Relaxed structures from a DFT study of interstitial H near the interface of amorphous HfO2 on monolayer MoS2

They can include metastable forms and reference structures, such as a clean host or a free molecule. Learned potentials proposed many of the starting structures, and made any amorphous part.

A periodic cell (H17Hf92Mo32O192S64, charge -1), relaxed in HSE06+D3(BJ):
397
Lattice="12.6898 10.9897 0 -12.6898 10.9897 0 0 0 19.6023" pbc="T T T"
S -3.48 4.095 1.52
S -0.305 4.092 1.543
S -1.898 6.845 1.51
S 1.271 6.844 1.535
S 7.598 6.846 1.529
S -5.095 6.861 1.516
S -0.31 9.611 1.518
S 2.852 9.606 1.531
S 6.009 9.587 1.537
S 9.2 9.612 1.541
S -5.096 12.349 1.547
S 1.253 12.344 1.546
S 4.406 12.349 1.52
S 7.599 12.342 1.489
S 10.801 12.354 1.549
S -0.32 15.086 1.546
S 6.003 15.092 1.513
S -1.903 17.831 1.522
S 1.266 17.844 1.537
S -0.305 20.604 1.527
S 1.266 1.354 1.566
S 2.841 4.091 1.578
S 4.412 6.853 1.563
S -9.836 9.615 1.553
S -6.685 9.614 1.568
S -3.5 9.627 1.556
S -8.272 12.349 1.568
S -1.906 12.357 1.572
S -6.683 15.087 1.55
S -3.488 15.084 1.553
S 2.83 15.09 1.554
S 4.41 17.859 1.557
Mo -3.503 5.939 3.039
Mo -1.894 8.677 3.046
Mo 6.009 11.429 3.039
Mo 9.182 11.443 3.048
Mo 7.6 14.173 3.032
Mo -1.891 19.67 3.049
Mo -0.324 0.435 3.094
Mo -1.905 3.196 3.079
Mo 1.258 3.181 3.112
Mo -6.674 5.934 3.056
Mo -0.319 5.934 3.065
Mo 2.844 5.933 3.095
Mo 6.017 5.938 3.077
Mo -8.261 8.688 3.098
Mo -5.096 8.679 3.07
Mo 1.266 8.679 3.06
Mo 4.43 8.687 3.081
Mo 7.598 8.679 3.06
Mo -9.851 11.432 3.111
Mo -6.678 11.436 3.1
Mo -3.509 11.443 3.09
Mo -0.32 11.421 3.087
Mo 2.839 11.431 3.078
Mo -8.258 14.178 3.106
Mo -5.088 14.183 3.079
Mo -1.904 14.191 3.1
Mo 1.258 14.171 3.096
Mo 4.431 14.175 3.066
Mo -3.502 16.93 3.064
Mo -0.318 16.926 3.071
Mo 2.844 16.923 3.083
Mo 1.265 19.673 3.074
S 1.238 1.343 4.642
S -3.515 4.116 4.58
S -0.333 4.123 4.622
S 2.852 4.109 4.646
S -5.083 6.843 4.59
S -1.924 6.846 4.578
S 1.259 6.855 4.614
S 4.439 6.858 4.621
S 7.607 6.863 4.603
S -9.851 9.587 4.635
S -6.665 9.593 4.635
S -3.49 9.57 4.573
S -0.313 9.572 4.587
S 2.842 9.596 4.612
S 6.024 9.611 4.606
S 9.199 9.59 4.559
S -8.261 12.348 4.647
S -1.921 12.347 4.626
S 1.254 12.33 4.622
S 4.441 12.343 4.601
S 7.581 12.34 4.56
S 10.745 12.348 4.61
S -5.094 12.36 4.629
S -6.663 15.107 4.622
S -3.504 15.113 4.619
S -0.316 15.115 4.625
S 2.862 15.089 4.622
S 6.031 15.089 4.585
S -1.918 17.846 4.588
S 1.265 17.841 4.616
S 4.443 17.829 4.615
S -0.319 20.572 4.602
H 9.245 10.021 6.741
H -3.664 10.173 6.667
H 8.39 14.221 6.766
H -1.389 18.479 6.918
H -1.402 7.433 6.968
H -3.673 14.434 7.139
O 2.431 2.106 7.224
O -0.793 10.708 7.243
O 2.47 13.017 7.203
O 8.231 13.389 7.223
O -0.699 2.52 7.265
O -0.528 7.55 7.348
O -3.535 10.844 7.342
O 11.742 10.774 7.319
O -0.627 13.608 7.319
O -0.533 18.586 7.341
H 6.26 5.443 7.434
O 9.108 10.715 7.389
O 6.722 6.29 7.534
Hf -1.955 12.227 7.542
H 6.304 16.438 7.471
O 1.559 4.772 7.615
O -5.959 6.315 7.57
Hf 10.457 12.342 7.612
O 1.595 15.808 7.602
O 3.597 6.601 7.659
O 3.616 17.695 7.662
O 4.298 9.788 7.82
O -8.426 9.885 7.834
O -7.381 14.899 7.802
O 5.29 14.935 7.792
O 1.897 9.804 7.936
O -3.734 13.849 7.907
O -10.834 9.869 7.955
O 5.146 12.058 8.221
Hf 0.917 2.881 8.292
Hf 3.553 4.697 8.301
Hf 3.078 11.511 8.302
Hf -9.636 11.6 8.341
O -7.539 12.142 8.271
Hf 1.05 13.89 8.313
Hf 3.58 15.801 8.296
O -1.681 16.058 8.334
O -1.641 5.097 8.364
Hf -0.039 9.329 8.379
Hf -0.115 20.411 8.368
O 7.541 8.941 8.525
O -5.139 9.06 8.457
Hf 6.542 13.564 8.542
Hf 0.131 5.878 8.606
Hf 3.25 8.226 8.624
Hf -9.493 8.318 8.628
Hf 0.099 16.878 8.568
H -2.76 2.826 8.729
Hf -6.112 13.625 8.671
Hf 5.977 10.204 8.84
Hf -6.742 10.276 8.847
O 1.285 7.588 9.074
O 1.273 18.569 9.074
Hf -5.467 7.139 9.234
O -5.205 11.707 9.249
O 1.046 1.183 9.312
Hf 7.184 7.016 9.261
O 7.49 11.626 9.277
O 1.035 12.158 9.29
O -1.994 8.883 9.386
Hf 9.096 10.031 9.44
Hf -3.593 10.11 9.395
O -2.229 11.742 9.435
O -3.592 17.432 9.447
O -1.988 19.804 9.422
O -3.594 6.477 9.455
O 10.452 11.639 9.495
O 7.626 15.228 9.491
O 2.973 3.191 9.61
O 5.274 8.052 9.563
O -7.384 8.16 9.56
O 2.955 14.244 9.566
O -5.21 15.413 9.57
Hf -3.067 15.424 9.596
Hf -2.984 4.45 9.667
O 0.55 4.286 9.89
O 0.541 15.286 9.851
O 3.7 5.532 10.185
O 3.699 16.56 10.19
O 0.407 9.777 10.324
O -9.536 11.197 10.338
O 3.14 11.185 10.316
O 0.403 20.778 10.339
O -0.439 6.606 10.494
O 5.978 13.517 10.5
O -6.735 13.563 10.538
O -0.466 17.559 10.475
O -1.575 14.202 10.572
O -9.625 8.335 10.741
O -1.527 3.227 10.77
O 3.058 8.31 10.754
O -4.245 8.584 10.844
O -6.916 10.621 10.782
O 5.742 10.562 10.761
Hf -2.454 7.4 10.928
O 8.458 8.524 10.888
O -6.206 6.176 10.961
O -4.135 13.664 11.03
Hf -2.465 18.344 10.952
O 6.479 6.224 11.105
Hf -8.049 7.017 11.249
Hf 0.886 8.048 11.186
Hf -11.531 11.551 11.196
Hf 1.165 11.552 11.172
O 8.557 13.609 11.157
Hf 0.855 19.025 11.155
Hf 4.603 6.976 11.298
O -3.811 10.964 11.309
Hf -2.38 12.588 11.323
Hf 10.304 12.559 11.33
O -2.375 5.417 11.415
O 8.864 10.907 11.35
Hf 7.093 12.04 11.408
Hf -5.581 12.082 11.431
O -2.414 16.34 11.372
Hf 2.987 3.966 11.48
Hf 3.004 14.978 11.46
Hf 6.889 15.106 11.491
Hf -5.825 15.17 11.576
Hf -0.464 15.676 11.621
Hf -0.444 4.719 11.692
Hf -8.656 10.215 11.863
Hf 4.018 10.197 11.851
O 1.559 5.369 12.005
O 1.536 16.339 11.98
O 1.814 2.306 12.131
O -1.04 8.325 12.134
O 1.821 13.298 12.094
O -1.047 19.284 12.133
O -0.631 0.774 12.226
O -0.641 11.785 12.194
O -7.774 15.232 12.321
O 4.935 15.215 12.281
O -7.449 8.614 12.475
O 5.2 8.605 12.489
O -10.634 10.24 12.47
O 2.023 10.212 12.45
Hf -4.412 9.326 12.763
Hf 8.298 9.315 12.778
O -4.491 4.687 13.015
O -3.394 7.43 12.98
O 1.536 7.868 13.034
O -3.385 18.395 13.018
O 1.532 18.866 13
O -8.15 11.627 13.069
O 4.511 11.603 13.067
O -5.81 13.434 13.056
O 6.848 13.406 13.061
O -4.477 15.687 13.057
O 3.791 17.538 13.085
O 3.786 6.537 13.159
O -5.552 10.895 13.172
O 7.101 10.853 13.158
O -2.865 12.707 13.303
O 9.84 12.658 13.334
O -0.337 3.607 13.426
O -0.356 14.576 13.361
O -2.725 9.863 13.528
O 9.984 9.834 13.559
O -0.472 17.148 13.636
O 2.825 4.016 13.723
O -0.465 6.171 13.663
O 2.841 15.004 13.69
Hf 1.818 6.068 14
Hf -1.615 7.968 14.048
Hf 1.833 17.066 13.956
Hf 11.219 11.349 14.145
Hf -1.482 11.369 14.126
Hf 1.353 13.598 14.13
Hf -1.6 18.94 14.067
Hf 1.352 2.605 14.165
O -6.628 5.974 14.171
O 6.053 5.977 14.217
Hf 8.564 14.004 14.25
Hf -7.652 7.738 14.311
Hf 5.046 7.761 14.333
Hf -4.125 14.028 14.297
Hf -4.599 6.293 14.377
O -5.481 8.334 14.38
O 7.205 8.331 14.403
Hf 1.616 9.45 14.377
Hf -6.771 11.904 14.446
Hf 5.914 11.89 14.424
Hf 4.7 15.454 14.417
Hf -4.603 17.299 14.419
Hf 1.631 20.439 14.368
Hf 4.672 4.49 14.468
O -0.416 9.61 14.537
O -0.396 20.575 14.55
O -10.959 11.524 14.675
O 1.721 11.527 14.652
O -9.098 9.114 14.815
O 3.568 9.101 14.837
O -2.65 6.203 15.125
O 4.82 13.499 15.14
O -2.657 17.17 15.149
Hf -1.089 4.789 15.186
O -7.866 13.51 15.161
Hf -1.078 15.784 15.151
O -0.212 12.763 15.341
O 0.983 15.558 15.301
O -0.209 1.752 15.367
O 0.975 4.574 15.353
O 1.359 7.543 15.379
O 3.508 16.855 15.428
O 1.407 18.526 15.351
O -2.476 3.287 15.453
O -4.836 4.545 15.491
O 3.462 5.847 15.492
O -5.137 12.797 15.546
O 7.56 12.78 15.524
O -2.467 14.282 15.455
O -4.846 15.541 15.531
O -6.953 10.332 15.669
O 5.728 10.312 15.658
O -2.467 11.546 15.806
O 10.226 11.526 15.829
O -2.704 8.727 15.871
O 10.003 8.709 15.893
O 2.289 2.588 16.129
O 2.291 13.579 16.096
O -7.414 7.825 16.339
O 5.255 7.824 16.369
O -0.651 17.541 16.395
O -0.673 6.518 16.47
O -4.807 6.956 16.466
O 7.875 6.964 16.497
Hf -5.593 8.918 16.56
Hf 7.076 8.922 16.577
O -11.005 9.672 16.633
O 1.666 9.683 16.638
O -7.375 15.52 16.618
O 5.328 15.514 16.579
Hf -11.381 11.705 16.72
Hf 1.306 11.717 16.7
Hf -8.762 9.518 16.828
Hf 3.906 9.516 16.841
Hf -1.433 2.084 17.039
Hf -1.43 13.093 17.026
Hf -2.482 7.131 17.107
Hf -8.431 13.446 17.114
Hf 4.264 13.443 17.089
O -0.812 15.084 17.14
Hf -2.454 18.107 17.121
O -0.826 4.067 17.166
O -4.578 10.535 17.159
O 8.11 10.518 17.173
Hf 0.877 18.717 17.223
Hf 1.251 3.982 17.31
Hf -5.451 5.081 17.306
Hf 0.854 7.727 17.251
Hf -2.392 10.201 17.338
O -9.319 11.519 17.304
O 3.362 11.527 17.293
Hf 1.263 14.977 17.27
Hf -5.459 16.081 17.342
Hf 10.303 10.185 17.357
O -0.588 11.136 17.408
O 12.108 11.111 17.431
Hf 3.847 16.983 17.412
Hf 3.825 5.994 17.46
Hf 7.783 12.546 17.487
Hf -4.916 12.554 17.51
O 3.078 7.923 17.805
O 1.681 16.913 17.823
O 3.107 18.905 17.782
O 1.665 5.923 17.868
O -1.035 8.483 17.922
O -6.86 12.565 17.935
O 5.836 12.56 17.908
O -1.001 19.434 17.939
O 0.579 2.207 18.022
O 0.582 13.214 17.999
O 3.289 14.995 18.019
O 3.279 3.999 18.058
O -7.009 9.453 18.128
O 5.658 9.487 18.133
O -4.85 14.438 18.148
O 7.849 14.432 18.116
O -3.488 5.667 18.212
O -2.916 12.286 18.18
O 9.77 12.269 18.192
O -3.481 16.653 18.228
O -3.663 8.532 18.258
O 9.068 8.522 18.282
O -6.99 6.099 18.499
O 5.694 6.107 18.53
H -6.826 10.327 18.493
H 5.839 10.374 18.469
H -3.114 4.878 18.61
H -3.117 15.858 18.624
H -6.826 6.889 19.018
H 5.861 6.892 19.056
H -3.765 8.418 19.204
H 8.985 8.405 19.229
